Relaxed point defects in RuSi2 (Cmce)

Each is one defect in a periodic cell, named by the atoms that it adds and removes. Nearby atoms may have rearranged, and its site needn't be the most stable one. Unless it was free, the lattice is the bulk crystal's, which may come from another functional.

One Si vacancy (Ru24Si47, charge -2, atomic moments summing to 1.5 μB), relaxed in r2SCAN:
71
Lattice="10.1361 0 0 5.0681 -4.0356 -8.1722 0 8.0712 -8.1722" pbc="T T T"
Si 8.856 3.615 -14.494
Si 11.428 3.616 -14.541
Si 6.354 3.632 -14.077
Si 13.921 3.624 -14.097
Ru 5.069 1.524 -13.752
Si 8.834 1.789 -12.716
Si 11.433 1.8 -12.721
Si 3.792 5.825 -12.684
Si 6.351 5.801 -12.668
Ru 13.024 0.003 -12.258
Ru 7.973 4.012 -12.289
Ru 12.317 4.034 -12.274
Si 6.346 2.3 -11.768
Si 13.927 2.257 -11.796
Si 8.824 6.24 -11.789
Si 11.428 6.269 -11.798
Ru 10.146 2.513 -10.773
Ru 5.053 6.617 -10.741
Si 8.847 0.419 -10.422
Si 11.422 0.425 -10.425
Si 3.893 4.449 -10.428
Si 6.352 0.428 -10.02
Si 13.915 0.42 -10.001
Si 8.75 4.448 -10.012
Si 11.429 4.458 -10.025
Ru 10.136 -1.51 -9.664
Ru 5.025 2.461 -9.661
Ru 10.146 6.569 -9.671
Si 6.391 6.184 -8.713
Si 6.36 -1.789 -8.626
Si 13.916 -1.789 -8.637
Si 8.844 2.249 -8.646
Si 11.429 2.247 -8.629
Si 3.793 6.28 -8.639
Ru 7.246 -4.03 -8.161
Ru 7.961 0.005 -8.177
Ru 12.314 -0.003 -8.166
Ru 2.886 4.042 -8.175
Ru 7.292 4.019 -8.128
Si 8.852 -2.235 -7.716
Si 11.437 -2.246 -7.715
Si 3.781 1.798 -7.71
Si 6.354 1.805 -7.721
Si 1.294 5.837 -7.716
Si 8.852 5.841 -7.731
Ru 5.067 -2.505 -6.685
Ru 10.139 1.524 -6.68
Ru 5.073 5.562 -6.68
Si 3.782 -0.422 -6.319
Si 6.351 -0.416 -6.33
Si 1.286 3.64 -6.344
Si 8.849 3.629 -6.334
Si 8.849 -0.415 -5.917
Si 11.418 -0.41 -5.926
Si 3.782 3.63 -5.923
Si 6.347 3.618 -5.925
Ru 10.146 -2.506 -5.587
Ru 5.054 1.521 -5.561
Si 1.287 1.808 -4.546
Si 8.84 1.802 -4.549
Ru 2.87 0.014 -4.094
Ru 7.251 0.004 -4.088
Ru 2.173 4.034 -4.084
Si 3.767 2.242 -3.625
Si 6.361 2.24 -3.622
Ru 10.134 2.519 -2.598
Si 1.287 0.421 -2.254
Si 8.856 0.41 -2.26
Si 3.78 0.409 -1.824
Si 6.36 0.41 -1.825
Ru 7.972 0.013 -0.016

One Si vacancy (Ru24Si47, charge -3, atomic moments summing to 0.7 μB), loosely relaxed in r2SCAN:
71
Lattice="10.1361 0 0 5.0681 -4.0356 -8.1722 0 8.0712 -8.1722" pbc="T T T"
Si 8.875 3.613 -14.518
Si 11.43 3.609 -14.545
Si 6.375 3.638 -14.075
Si 13.928 3.624 -14.098
Ru 5.075 1.532 -13.748
Si 8.849 1.783 -12.738
Si 11.436 1.799 -12.728
Si 3.793 5.829 -12.68
Si 6.362 5.766 -12.6
Ru 7.243 0.007 -12.254
Ru 13.025 0.003 -12.257
Ru 8.016 3.994 -12.326
Ru 12.316 4.034 -12.277
Si 13.932 2.264 -11.797
Si 8.82 6.224 -11.795
Si 11.429 6.271 -11.803
Si 6.361 2.334 -11.749
Ru 10.148 2.51 -10.779
Ru 5.023 6.626 -10.734
Si 8.846 0.424 -10.422
Si 11.421 0.429 -10.424
Si 3.896 4.453 -10.426
Si 6.35 0.437 -10.02
Si 13.912 0.42 -10
Si 8.712 4.439 -10.033
Si 11.42 4.459 -10.028
Ru 10.135 -1.503 -9.663
Ru 10.143 6.566 -9.677
Ru 5.016 2.459 -9.649
Si 6.391 6.165 -8.748
Si 6.357 -1.785 -8.623
Si 13.919 -1.793 -8.632
Si 8.844 2.251 -8.647
Si 11.425 2.251 -8.638
Si 3.785 6.283 -8.636
Ru 7.243 -4.025 -8.165
Ru 13.038 -4.02 -8.187
Ru 7.958 0.004 -8.174
Ru 12.316 0 -8.168
Ru 2.881 4.041 -8.173
Ru 7.291 4.014 -8.118
Si 8.849 -2.236 -7.718
Si 11.438 -2.241 -7.716
Si 3.777 1.8 -7.699
Si 6.352 1.797 -7.714
Si 1.292 5.842 -7.719
Si 8.849 5.841 -7.736
Ru 5.066 -2.503 -6.674
Ru 10.137 1.53 -6.682
Ru 5.083 5.548 -6.692
Si 3.779 -0.42 -6.317
Si 6.351 -0.431 -6.311
Si 1.286 3.643 -6.34
Si 8.851 3.634 -6.329
Si 8.854 -0.418 -5.918
Si 11.42 -0.406 -5.925
Si 3.784 3.628 -5.925
Si 6.347 3.61 -5.923
Ru 10.159 -2.504 -5.598
Ru 5.053 1.519 -5.555
Si 1.285 1.813 -4.549
Si 8.839 1.799 -4.547
Ru 2.866 0.021 -4.093
Ru 7.248 -0.002 -4.083
Si 3.765 2.248 -3.625
Si 6.363 2.236 -3.617
Ru 10.131 2.521 -2.597
Si 1.28 0.421 -2.251
Si 8.85 0.402 -2.26
Si 3.772 0.428 -1.829
Si 6.352 0.406 -1.818

One interstitial Ru atom (Ru25Si48, charge -2), loosely relaxed in r2SCAN:
73
Lattice="10.1361 0 0 5.0681 -4.0356 -8.1722 0 8.0712 -8.1722" pbc="T T T"
Si 8.832 3.617 -14.497
Si 11.401 3.611 -14.513
Si 6.338 3.633 -14.092
Si 13.898 3.62 -14.105
Ru 5.054 1.533 -13.743
Si 8.821 1.803 -12.715
Si 11.405 1.794 -12.733
Si 3.758 5.802 -12.698
Ru 7.946 4.041 -12.254
Ru 12.288 4.033 -12.259
Si 6.348 2.23 -11.782
Si 13.899 2.262 -11.813
Si 8.828 6.268 -11.799
Si 11.411 6.277 -11.779
Ru 10.123 2.526 -10.783
Ru 5.049 6.54 -10.776
Si 8.86 0.417 -10.432
Si 11.386 0.417 -10.431
Si 3.765 4.443 -10.417
Si 6.337 4.445 -10.423
Si 13.83 0.453 -10.132
Si 6.421 0.378 -9.979
Si 8.832 4.452 -10.006
Si 11.4 4.464 -10.017
Ru 10.15 -1.541 -9.684
Ru 5.066 2.55 -9.7
Ru 10.112 6.549 -9.661
Si 13.749 -1.896 -8.717
Si 6.462 -1.764 -8.607
Si 11.406 2.248 -8.644
Si 8.853 2.257 -8.642
Si 3.761 6.285 -8.641
Si 6.33 6.257 -8.64
Ru 8.174 0.023 -8.174
Ru 12.167 -0.016 -8.156
Ru 7.249 4.037 -8.167
Ru 2.847 4.087 -8.187
Ru 7.916 8.038 -8.188
Ru 2.187 8.054 -8.162
Ru 4.758 0.007 -8.139
Si 11.407 -2.257 -7.698
Si 8.852 -2.243 -7.709
Si 6.456 1.766 -7.729
Si 8.829 5.826 -7.712
Si 1.267 5.85 -7.697
Si 3.598 1.91 -7.649
Ru 10.147 1.543 -6.662
Ru 5.044 5.556 -6.68
Ru 5.054 -2.554 -6.642
Si 6.433 -0.384 -6.366
Si 1.268 3.639 -6.33
Si 8.837 3.625 -6.336
Si 3.681 -0.481 -6.191
Si 8.865 -0.419 -5.913
Si 11.383 -0.411 -5.904
Si 3.766 3.628 -5.908
Si 6.322 3.604 -5.949
Ru 10.125 -2.527 -5.562
Ru 5.047 1.55 -5.532
Si 6.341 -2.235 -4.566
Si 8.816 1.798 -4.562
Si 1.281 1.796 -4.542
Ru 7.241 -0.014 -4.086
Ru 2.174 4.039 -4.09
Ru 7.916 4.044 -4.126
Ru 2.861 -0.004 -4.036
Si 3.756 2.238 -3.612
Si 6.35 2.232 -3.641
Ru 10.101 2.473 -2.669
Si 8.844 0.394 -2.277
Si 1.262 0.451 -2.215
Si 6.337 0.4 -1.859
Si 3.775 0.415 -1.821

One interstitial Ru atom (Ru25Si48, charge -4), loosely relaxed in r2SCAN:
73
Lattice="10.1361 0 0 5.0681 -4.0356 -8.1722 0 8.0712 -8.1722" pbc="T T T"
Si 8.838 3.62 -14.513
Si 11.384 3.572 -14.532
Si 13.989 3.707 -14.216
Si 6.364 3.656 -14.089
Ru 5.087 1.521 -13.784
Si 8.829 1.806 -12.735
Si 11.431 1.814 -12.723
Si 3.816 5.871 -12.607
Ru 7.228 0.033 -12.289
Ru 13.036 0.032 -12.27
Ru 12.334 4.014 -12.268
Ru 7.952 4.019 -12.232
Si 6.348 2.252 -11.818
Si 13.923 2.254 -11.832
Ru 10.117 2.518 -10.791
Ru 5.058 6.563 -10.763
Si 8.831 0.459 -10.468
Si 11.434 0.447 -10.429
Si 3.778 4.441 -10.443
Si 6.352 4.448 -10.43
Si 6.359 0.433 -10.035
Si 13.933 0.4 -10.012
Si 11.42 4.449 -10.048
Si 8.848 4.451 -10.006
Ru 10.078 -1.444 -9.753
Ru 5.07 2.522 -9.674
Ru 10.114 6.554 -9.674
Si 6.366 -1.753 -8.662
Si 8.86 2.259 -8.651
Si 6.283 6.196 -8.66
Si 13.961 -1.886 -8.598
Si 11.444 2.227 -8.632
Si 3.755 6.285 -8.647
Ru 7.8 7.869 -8.28
Ru 12.374 0.036 -8.215
Ru 7.981 0.051 -8.216
Ru 2.882 4.035 -8.198
Ru 7.238 4.002 -8.173
Ru 2.186 8.059 -8.176
Si 11.179 -2.347 -7.94
Si 8.765 -2.207 -7.737
Si 3.791 1.803 -7.741
Si 6.369 1.806 -7.722
Si 1.282 5.839 -7.727
Si 8.816 5.824 -7.714
Ru 5.369 -2.398 -6.654
Ru 10.132 1.567 -6.697
Ru 5.024 5.537 -6.684
Ru 12.844 -2.24 -6.486
Si 1.287 3.636 -6.363
Si 3.889 -0.304 -6.284
Si 6.426 -0.332 -6.336
Si 8.851 3.636 -6.342
Si 8.882 -0.378 -5.934
Si 11.421 -0.396 -5.906
Si 3.777 3.626 -5.935
Si 6.366 3.659 -5.933
Ru 10.062 -2.5 -5.607
Ru 5.115 1.597 -5.588
Si 1.287 1.821 -4.556
Si 8.859 1.826 -4.551
Si 6.422 -2.191 -4.523
Ru 7.267 0.069 -4.078
Ru 2.845 0.092 -4.001
Si 3.76 2.281 -3.658
Si 8.829 -1.785 -3.644
Si 11.392 -1.792 -3.629
Si 6.357 2.296 -3.63
Ru 0.024 2.539 -2.627
Si 1.258 0.436 -2.234
Si 8.832 0.44 -2.222
Si 6.305 0.421 -1.896
Si 3.758 0.445 -1.837

One interstitial Ru atom (Ru25Si48, charge -3, atomic moments summing to 0.8 μB), loosely relaxed in r2SCAN:
73
Lattice="10.1361 0 0 5.0681 -4.0356 -8.1722 0 8.0712 -8.1722" pbc="T T T"
Si 8.832 3.613 -14.498
Si 11.406 3.606 -14.511
Si 6.338 3.631 -14.093
Si 13.9 3.618 -14.105
Ru 5.055 1.531 -13.745
Si 8.819 1.799 -12.717
Si 11.406 1.793 -12.731
Si 3.758 5.804 -12.698
Ru 7.943 4.039 -12.257
Ru 12.292 4.032 -12.257
Si 6.349 2.229 -11.781
Si 13.899 2.257 -11.808
Si 8.826 6.268 -11.799
Si 11.411 6.279 -11.779
Ru 10.121 2.529 -10.782
Ru 5.052 6.54 -10.774
Si 8.857 0.416 -10.434
Si 11.386 0.419 -10.435
Si 3.766 4.444 -10.413
Si 6.337 4.447 -10.421
Si 13.836 0.441 -10.133
Si 6.416 0.37 -9.983
Si 8.828 4.457 -10.008
Si 11.399 4.469 -10.019
Ru 10.151 -1.535 -9.677
Ru 5.067 2.548 -9.706
Ru 10.11 6.544 -9.659
Si 13.747 -1.889 -8.723
Si 6.461 -1.764 -8.609
Si 8.848 2.259 -8.645
Si 11.404 2.253 -8.648
Si 3.762 6.287 -8.64
Si 6.332 6.257 -8.639
Ru 8.176 0.019 -8.173
Ru 12.155 -0.017 -8.166
Ru 7.249 4.042 -8.167
Ru 2.839 4.101 -8.193
Ru 7.915 8.034 -8.185
Ru 2.187 8.053 -8.16
Ru 4.757 0.022 -8.127
Si 11.41 -2.26 -7.697
Si 8.853 -2.246 -7.708
Si 6.458 1.768 -7.727
Si 8.829 5.825 -7.708
Si 1.265 5.851 -7.697
Si 3.579 1.913 -7.635
Ru 10.142 1.535 -6.675
Ru 5.047 5.559 -6.678
Ru 5.054 -2.552 -6.64
Si 6.432 -0.377 -6.361
Si 1.271 3.628 -6.334
Si 8.836 3.616 -6.336
Si 3.682 -0.472 -6.184
Si 8.864 -0.422 -5.912
Si 11.385 -0.413 -5.907
Si 3.763 3.615 -5.912
Si 6.324 3.6 -5.949
Ru 10.126 -2.53 -5.561
Ru 5.062 1.564 -5.511
Si 6.342 -2.232 -4.566
Si 1.292 1.795 -4.558
Si 8.813 1.794 -4.573
Ru 7.245 -0.019 -4.078
Ru 2.175 4.043 -4.093
Ru 7.915 4.046 -4.13
Ru 2.859 -0.008 -4.032
Si 3.755 2.237 -3.606
Si 6.358 2.233 -3.63
Ru 10.106 2.459 -2.694
Si 8.844 0.401 -2.275
Si 1.263 0.454 -2.214
Si 6.34 0.407 -1.858
Si 3.774 0.42 -1.82

One interstitial Si atom (Ru24Si49, charge +2), relaxed in r2SCAN:
73
Lattice="10.1361 0 0 5.0681 -4.0356 -8.1722 0 8.0712 -8.1722" pbc="T T T"
Si 8.82 3.57 -14.522
Si 11.41 3.561 -14.523
Si 6.327 3.57 -14.117
Si 13.9 3.566 -14.111
Ru 15.181 1.479 -13.753
Si 6.302 5.75 -12.757
Si 8.815 1.748 -12.709
Si 11.4 1.751 -12.701
Si 3.747 5.795 -12.733
Ru 7.943 3.963 -12.304
Ru 12.297 3.999 -12.277
Si 8.941 6.153 -11.97
Si 6.336 2.206 -11.802
Si 13.897 2.216 -11.799
Si 11.456 6.24 -11.808
Ru 10.118 2.492 -10.765
Ru 5.026 6.546 -10.769
Si 8.818 0.403 -10.426
Si 11.401 0.413 -10.418
Si 3.764 4.412 -10.433
Si 6.37 4.43 -10.413
Si 7.584 6.66 -10.225
Si 6.342 0.412 -10.001
Si 13.902 0.411 -10.003
Si 8.798 4.413 -10.011
Si 11.405 4.418 -10.019
Ru 10.093 -1.509 -9.66
Ru 5.045 2.491 -9.659
Ru 10.131 6.545 -9.69
Si 6.347 -1.818 -8.638
Si 13.887 -1.786 -8.625
Si 8.827 2.2 -8.624
Si 11.406 2.219 -8.627
Si 3.716 6.239 -8.643
Si 6.234 6.143 -8.482
Ru 7.94 8.02 -8.251
Ru 7.938 -0.033 -8.16
Ru 12.297 -0.024 -8.168
Ru 2.867 4.013 -8.179
Ru 2.151 8.037 -8.179
Ru 7.22 3.941 -8.124
Si 8.818 -2.276 -7.724
Si 11.424 -2.252 -7.726
Si 6.332 1.746 -7.694
Si 3.76 1.771 -7.712
Si 8.854 5.749 -7.694
Si 1.274 5.792 -7.721
Ru 5.027 -2.559 -6.704
Ru 10.12 1.477 -6.672
Ru 5.011 5.491 -6.647
Si 6.334 -0.457 -6.335
Si 3.768 -0.443 -6.33
Si 1.265 3.588 -6.345
Si 8.829 3.573 -6.319
Si 8.846 -0.449 -5.933
Si 11.421 -0.433 -5.931
Si 3.749 3.56 -5.907
Si 6.329 3.575 -5.9
Ru 10.17 -2.579 -5.638
Ru 5.067 1.471 -5.55
Si 1.29 1.773 -4.556
Si 8.834 1.781 -4.553
Ru 2.878 -0.026 -4.09
Ru 2.147 4.001 -4.087
Ru 7.947 4.01 -4.076
Ru 7.233 -0.062 -4.028
Si 3.747 2.221 -3.621
Si 6.354 2.243 -3.642
Ru 10.14 2.528 -2.605
Si 1.292 0.4 -2.27
Si 8.945 0.556 -2.271
Si 3.732 0.391 -1.825
Si 6.22 0.556 -1.832

One interstitial Si atom (Ru24Si49, charge +4), loosely relaxed in r2SCAN:
73
Lattice="10.1361 0 0 5.0681 -4.0356 -8.1722 0 8.0712 -8.1722" pbc="T T T"
Si 8.829 3.657 -14.477
Si 11.439 3.657 -14.488
Si 6.346 3.611 -14.075
Si 13.921 3.604 -14.079
Ru 5.067 1.495 -13.732
Si 8.824 1.794 -12.66
Si 11.445 1.79 -12.66
Si 3.771 5.823 -12.722
Ru 7.957 4.029 -12.233
Ru 12.311 4.023 -12.24
Si 6.378 2.205 -11.823
Si 13.893 2.209 -11.823
Si 8.843 6.282 -11.781
Si 11.429 6.28 -11.778
Ru 10.135 2.504 -10.751
Ru 5.067 6.522 -10.739
Si 3.751 4.449 -10.485
Si 6.384 4.461 -10.482
Si 8.856 0.389 -10.408
Si 11.417 0.395 -10.404
Si 6.373 0.342 -10.006
Si 13.9 0.341 -9.994
Si 8.882 4.452 -10.003
Si 11.391 4.456 -10.012
Ru 5.068 2.443 -9.7
Ru 10.134 -1.531 -9.641
Ru 10.135 6.552 -9.645
Si 3.738 6.327 -8.654
Si 6.36 -1.824 -8.615
Si 13.912 -1.821 -8.625
Si 8.877 2.2 -8.632
Si 11.397 2.199 -8.621
Si 6.391 6.324 -8.643
Ru 7.959 -0.009 -8.162
Ru 2.824 4.028 -8.16
Ru 7.309 4.009 -8.151
Ru 7.958 8.056 -8.162
Ru 12.312 -0.022 -8.149
Si 5.066 4.005 -8.147
Ru 2.175 8.045 -8.148
Si 11.426 -2.251 -7.686
Si 8.842 -2.247 -7.695
Si 3.74 1.709 -7.667
Si 6.398 1.708 -7.654
Si 1.256 5.836 -7.679
Si 8.873 5.836 -7.689
Ru 5.068 -2.541 -6.67
Ru 10.135 1.484 -6.666
Ru 5.066 5.591 -6.613
Si 3.782 -0.461 -6.307
Si 6.354 -0.457 -6.319
Si 1.251 3.582 -6.307
Si 8.879 3.578 -6.299
Si 8.848 -0.439 -5.9
Si 11.422 -0.433 -5.899
Si 3.749 3.574 -5.826
Si 6.384 3.587 -5.821
Ru 5.067 1.514 -5.572
Ru 10.133 -2.523 -5.545
Si 6.36 -2.247 -4.549
Si 1.29 1.752 -4.529
Si 8.84 1.755 -4.532
Ru 2.906 -0.016 -4.068
Ru 7.228 -0.02 -4.07
Ru 2.176 4.005 -4.077
Ru 7.959 4.011 -4.071
Si 3.774 2.211 -3.588
Si 6.362 2.211 -3.586
Ru 10.136 2.486 -2.593
Si 1.287 0.402 -2.238
Si 8.848 0.396 -2.239
Si 3.78 0.42 -1.819
Si 6.353 0.423 -1.83

One interstitial Si atom (Ru24Si49, charge -2), loosely relaxed in r2SCAN:
73
Lattice="10.1361 0 0 5.0681 -4.0356 -8.1722 0 8.0712 -8.1722" pbc="T T T"
Si 8.843 3.606 -14.552
Si 11.423 3.596 -14.526
Si 6.355 3.601 -14.097
Si 13.91 3.578 -14.102
Ru 5.063 1.512 -13.775
Si 8.941 1.886 -12.789
Si 11.447 1.785 -12.746
Si 3.769 5.793 -12.731
Ru 7.445 0.221 -12.299
Ru 12.302 4.026 -12.287
Ru 7.97 4.072 -12.276
Si 13.916 2.229 -11.823
Si 6.387 2.257 -11.818
Si 11.418 6.256 -11.819
Ru 10.165 2.547 -10.788
Ru 5.066 6.544 -10.807
Ru 14.977 -1.557 -10.579
Si 6.351 4.446 -10.458
Si 3.788 4.452 -10.473
Si 11.428 0.432 -10.425
Si 8.875 0.461 -10.422
Si 6.324 0.364 -10.118
Si 13.877 0.432 -9.974
Si 8.846 4.445 -10.025
Si 11.427 4.469 -10.048
Ru 10.162 -1.534 -9.66
Ru 5.04 2.524 -9.697
Ru 10.119 6.538 -9.673
Si 8.815 2.243 -8.689
Si 11.401 2.286 -8.677
Si 3.792 6.291 -8.675
Si 6.357 6.26 -8.681
Si 6.299 -1.787 -8.612
Si 13.816 -1.834 -8.557
Ru 2.906 4.098 -8.273
Ru 7.924 -0.018 -8.225
Ru 7.236 4.022 -8.216
Ru 7.935 8.023 -8.165
Ru 12.262 0.011 -8.117
Si 6.354 1.784 -7.761
Si 11.411 -2.29 -7.734
Si 8.813 -2.241 -7.737
Si 3.768 1.845 -7.736
Si 1.295 5.82 -7.736
Si 8.844 5.788 -7.72
Ru 10.031 1.496 -6.784
Ru 5.064 -2.562 -6.666
Ru 5.116 5.572 -6.737
Si 3.844 -0.495 -6.354
Si 6.354 -0.418 -6.37
Si 1.352 3.644 -6.345
Si 8.858 3.579 -6.344
Si 3.784 3.614 -5.997
Si 6.374 3.618 -5.957
Si 11.293 -0.603 -5.935
Si 8.807 -0.398 -5.939
Si 2.143 1.467 -5.915
Ru 10.094 -2.563 -5.587
Ru 5.12 1.52 -5.594
Si 6.359 -2.251 -4.567
Si 8.919 1.778 -4.532
Ru 2.904 -0.075 -4.159
Ru 7.223 -0.029 -4.117
Ru 7.952 4.043 -4.112
Si 1.482 2.07 -3.873
Si 6.423 2.232 -3.653
Si 8.823 -1.796 -3.636
Si 3.866 2.31 -3.601
Si 1.239 0.384 -2.207
Si 8.774 0.366 -2.237
Si 3.764 0.417 -1.877
Si 6.337 0.403 -1.864
Ru 2.167 -0.002 -0.017

One interstitial Si atom (Ru24Si49, charge -4), relaxed in r2SCAN:
73
Lattice="10.1361 0 0 5.0681 -4.0356 -8.1722 0 8.0712 -8.1722" pbc="T T T"
Si 8.837 3.598 -14.563
Si 11.422 3.595 -14.527
Si 6.356 3.601 -14.103
Si 13.913 3.587 -14.103
Ru 5.064 1.519 -13.771
Si 8.945 1.878 -12.79
Si 3.761 5.784 -12.751
Si 11.445 1.781 -12.745
Ru 7.444 0.226 -12.302
Ru 12.295 4.006 -12.285
Ru 7.965 4.066 -12.284
Si 13.922 2.23 -11.819
Si 6.386 2.259 -11.813
Si 11.36 6.215 -11.811
Si 8.812 6.27 -11.814
Ru 10.161 2.547 -10.787
Ru 5.057 6.549 -10.81
Ru 14.973 -1.563 -10.585
Si 3.782 4.455 -10.475
Si 6.347 4.455 -10.465
Si 11.443 0.438 -10.423
Si 8.884 0.453 -10.43
Si 6.327 0.364 -10.111
Si 13.88 0.434 -9.971
Si 8.833 4.44 -10.032
Si 11.42 4.459 -10.039
Ru 10.207 -1.506 -9.662
Ru 5.042 2.53 -9.705
Ru 10.083 6.511 -9.657
Si 8.813 2.239 -8.69
Si 11.403 2.279 -8.668
Si 3.789 6.294 -8.683
Si 6.345 6.275 -8.696
Si 6.311 -1.795 -8.623
Si 13.819 -1.828 -8.537
Ru 2.9 4.093 -8.268
Ru 7.939 -0.036 -8.226
Ru 7.247 4.049 -8.226
Ru 7.931 8.015 -8.16
Ru 12.262 0.016 -8.115
Si 8.827 -2.249 -7.765
Si 6.384 1.804 -7.771
Si 11.416 -2.291 -7.74
Si 3.777 1.837 -7.71
Si 1.29 5.82 -7.735
Si 8.841 5.793 -7.704
Ru 10.025 1.499 -6.776
Ru 5.083 -2.56 -6.662
Ru 5.12 5.585 -6.745
Si 6.354 -0.382 -6.376
Si 3.869 -0.435 -6.333
Si 8.865 3.585 -6.345
Si 1.362 3.654 -6.334
Si 3.806 3.607 -5.99
Si 6.4 3.648 -5.961
Si 11.287 -0.622 -5.942
Si 8.805 -0.406 -5.949
Si 2.114 1.472 -5.877
Ru 10.077 -2.58 -5.602
Ru 5.22 1.609 -5.613
Si 6.352 -2.243 -4.575
Si 8.918 1.778 -4.533
Ru 2.777 -0.188 -4.192
Ru 7.23 -0.03 -4.114
Ru 7.973 4.056 -4.111
Si 1.555 2.046 -3.78
Si 6.435 2.253 -3.65
Si 3.877 2.27 -3.581
Si 1.205 0.351 -2.195
Si 8.761 0.368 -2.231
Si 3.704 0.441 -1.935
Si 6.322 0.413 -1.87
Ru 2.172 -0.009 -0.023

One interstitial Si atom (Ru24Si49, charge +1, atomic moments summing to 0.8 μB), relaxed in r2SCAN:
73
Lattice="10.1361 0 0 5.0681 -4.0356 -8.1722 0 8.0712 -8.1722" pbc="T T T"
Si 8.821 3.574 -14.508
Si 11.411 3.565 -14.531
Si 6.328 3.574 -14.113
Si 13.898 3.575 -14.116
Ru 15.177 1.48 -13.751
Si 8.814 1.747 -12.71
Si 11.401 1.754 -12.703
Si 3.746 5.794 -12.726
Si 6.304 5.762 -12.743
Ru 7.922 3.935 -12.283
Ru 12.294 3.994 -12.274
Si 8.928 6.141 -11.999
Si 6.324 2.198 -11.795
Si 13.894 2.217 -11.795
Si 11.449 6.239 -11.818
Ru 10.118 2.487 -10.765
Ru 5.009 6.524 -10.758
Si 8.818 0.404 -10.427
Si 11.403 0.411 -10.42
Si 3.758 4.408 -10.426
Si 6.364 4.424 -10.399
Si 7.609 6.648 -10.258
Si 6.342 0.409 -9.999
Si 13.901 0.406 -10.003
Si 8.791 4.414 -10.004
Si 11.403 4.419 -10.02
Ru 10.09 -1.507 -9.665
Ru 5.039 2.482 -9.654
Ru 10.141 6.528 -9.68
Si 6.352 -1.816 -8.636
Si 13.89 -1.79 -8.625
Si 8.826 2.205 -8.624
Si 11.407 2.22 -8.63
Si 3.719 6.239 -8.631
Si 6.245 6.142 -8.505
Ru 7.934 8.024 -8.261
Ru 7.941 -0.029 -8.163
Ru 12.298 -0.023 -8.173
Ru 2.867 4.009 -8.173
Ru 2.154 8.041 -8.176
Ru 7.217 3.935 -8.108
Si 8.822 -2.276 -7.726
Si 11.429 -2.252 -7.739
Si 6.327 1.744 -7.688
Si 3.757 1.767 -7.706
Si 1.275 5.796 -7.717
Si 8.849 5.753 -7.694
Ru 5.036 -2.547 -6.703
Ru 10.124 1.482 -6.675
Ru 5.018 5.493 -6.645
Si 3.77 -0.444 -6.329
Si 6.339 -0.449 -6.329
Si 1.264 3.592 -6.344
Si 8.828 3.575 -6.316
Si 8.851 -0.446 -5.938
Si 11.428 -0.43 -5.939
Si 3.748 3.564 -5.905
Si 6.326 3.574 -5.894
Ru 10.186 -2.569 -5.66
Ru 5.051 1.479 -5.549
Si 1.291 1.773 -4.557
Si 8.839 1.786 -4.554
Ru 2.876 -0.022 -4.087
Ru 2.145 4.001 -4.086
Ru 7.949 4.013 -4.076
Ru 7.241 -0.019 -4.035
Si 3.744 2.222 -3.621
Si 6.352 2.244 -3.645
Ru 10.144 2.527 -2.604
Si 1.294 0.391 -2.265
Si 8.949 0.552 -2.275
Si 3.737 0.387 -1.824
Si 6.222 0.546 -1.841

One interstitial Si atom (Ru24Si49, charge -1, atomic moments summing to 0.7 μB), relaxed in r2SCAN:
73
Lattice="10.1361 0 0 5.0681 -4.0356 -8.1722 0 8.0712 -8.1722" pbc="T T T"
Si 8.837 3.6 -14.542
Si 11.415 3.593 -14.526
Si 6.355 3.6 -14.099
Si 13.907 3.584 -14.104
Ru 5.063 1.518 -13.77
Si 8.915 1.856 -12.77
Si 11.439 1.783 -12.745
Si 3.765 5.791 -12.729
Ru 7.373 0.185 -12.292
Ru 12.297 4.025 -12.285
Ru 7.966 4.058 -12.274
Si 13.912 2.236 -11.826
Si 6.369 2.263 -11.809
Si 8.82 6.272 -11.805
Si 11.417 6.253 -11.814
Ru 10.154 2.54 -10.79
Ru 5.063 6.552 -10.81
Ru 15.031 -1.531 -10.595
Si 3.785 4.457 -10.471
Si 6.352 4.458 -10.455
Si 11.426 0.431 -10.427
Si 8.861 0.453 -10.424
Si 6.335 0.402 -10.077
Si 13.879 0.435 -9.982
Si 8.844 4.445 -10.021
Si 11.422 4.467 -10.046
Ru 10.155 -1.527 -9.665
Ru 5.053 2.533 -9.698
Ru 10.117 6.542 -9.674
Si 8.819 2.244 -8.679
Si 11.402 2.284 -8.683
Si 3.786 6.289 -8.674
Si 6.352 6.265 -8.669
Si 6.316 -1.788 -8.607
Si 13.837 -1.828 -8.571
Ru 2.903 4.094 -8.269
Ru 7.932 -0.012 -8.214
Ru 7.236 4.028 -8.208
Ru 7.936 8.036 -8.17
Ru 12.275 0.008 -8.108
Si 3.799 1.853 -7.765
Si 11.412 -2.288 -7.734
Si 8.815 -2.242 -7.732
Si 6.368 1.792 -7.75
Si 1.292 5.82 -7.735
Si 8.84 5.799 -7.72
Ru 10.053 1.508 -6.77
Ru 5.071 -2.562 -6.669
Ru 5.09 5.562 -6.725
Si 6.361 -0.418 -6.366
Si 3.857 -0.513 -6.348
Si 1.327 3.636 -6.348
Si 8.853 3.591 -6.345
Si 2.217 1.444 -5.985
Si 3.763 3.599 -5.991
Si 6.368 3.623 -5.952
Si 11.291 -0.603 -5.927
Si 8.812 -0.396 -5.935
Ru 10.094 -2.563 -5.587
Ru 5.123 1.52 -5.602
Si 6.362 -2.252 -4.566
Si 8.899 1.789 -4.531
Ru 2.902 -0.063 -4.153
Ru 7.229 -0.024 -4.111
Ru 7.955 4.048 -4.111
Si 1.449 2.003 -3.955
Si 6.42 2.236 -3.653
Si 3.872 2.301 -3.62
Si 1.246 0.382 -2.204
Si 8.787 0.38 -2.235
Si 3.772 0.415 -1.865
Si 6.339 0.407 -1.863
Ru 2.169 -0.005 -0.015
